Relaxed point defects in Tl4PbTe3 (I4/mcm)

Each is one defect in a periodic cell, named by the atoms that it adds and removes. Nearby atoms may have rearranged, and its site needn't be the most stable one. Unless it was free, the lattice is the bulk crystal's, which may come from another functional.

One interstitial H atom (HPb4Te12Tl16), relaxed in r2SCAN+rVV10 with the lattice free:
33
Lattice="-8.8251 0.0001 0.0001 -8.825 -8.8251 0.0001 -17.6502 0 13.5184" pbc="T T T"
Te -11.812 -7.301 -0.001
Te -7.371 -5.812 -0.001
Te -10.324 -2.917 -0.001
Te -5.882 -1.429 -0.001
Tl -14.478 -7.43 2.132
Tl -10.195 -5.583 2.133
Tl -7.501 -3.146 2.133
Tl -12.041 -1.299 2.133
Te -17.672 -8.777 3.167
Te -13.26 -4.365 3.446
Tl -20.759 -7.544 4.631
Tl -16.44 -5.691 4.631
Tl -10.081 -3.039 4.631
Tl -14.586 -1.185 4.631
H -17.673 -8.778 5.059
Pb -13.26 -4.365 6.544
Te -23.548 -7.316 6.77
Te -19.134 -5.827 6.77
Te -16.212 -2.902 6.77
Te -11.798 -1.413 6.77
Pb -26.498 -8.778 7.143
Tl -20.918 -7.381 8.926
Tl -25.102 -5.532 8.926
Tl -19.069 -3.198 8.926
Tl -14.427 -1.349 8.926
Te -22.085 -4.365 10.162
Te -26.497 -8.777 10.313
Tl -23.435 -7.584 11.388
Tl -27.691 -5.715 11.388
Tl -25.304 -3.014 11.388
Tl -20.734 -1.145 11.388
Pb -22.085 -4.364 13.268
Pb -26.497 -8.777 13.498
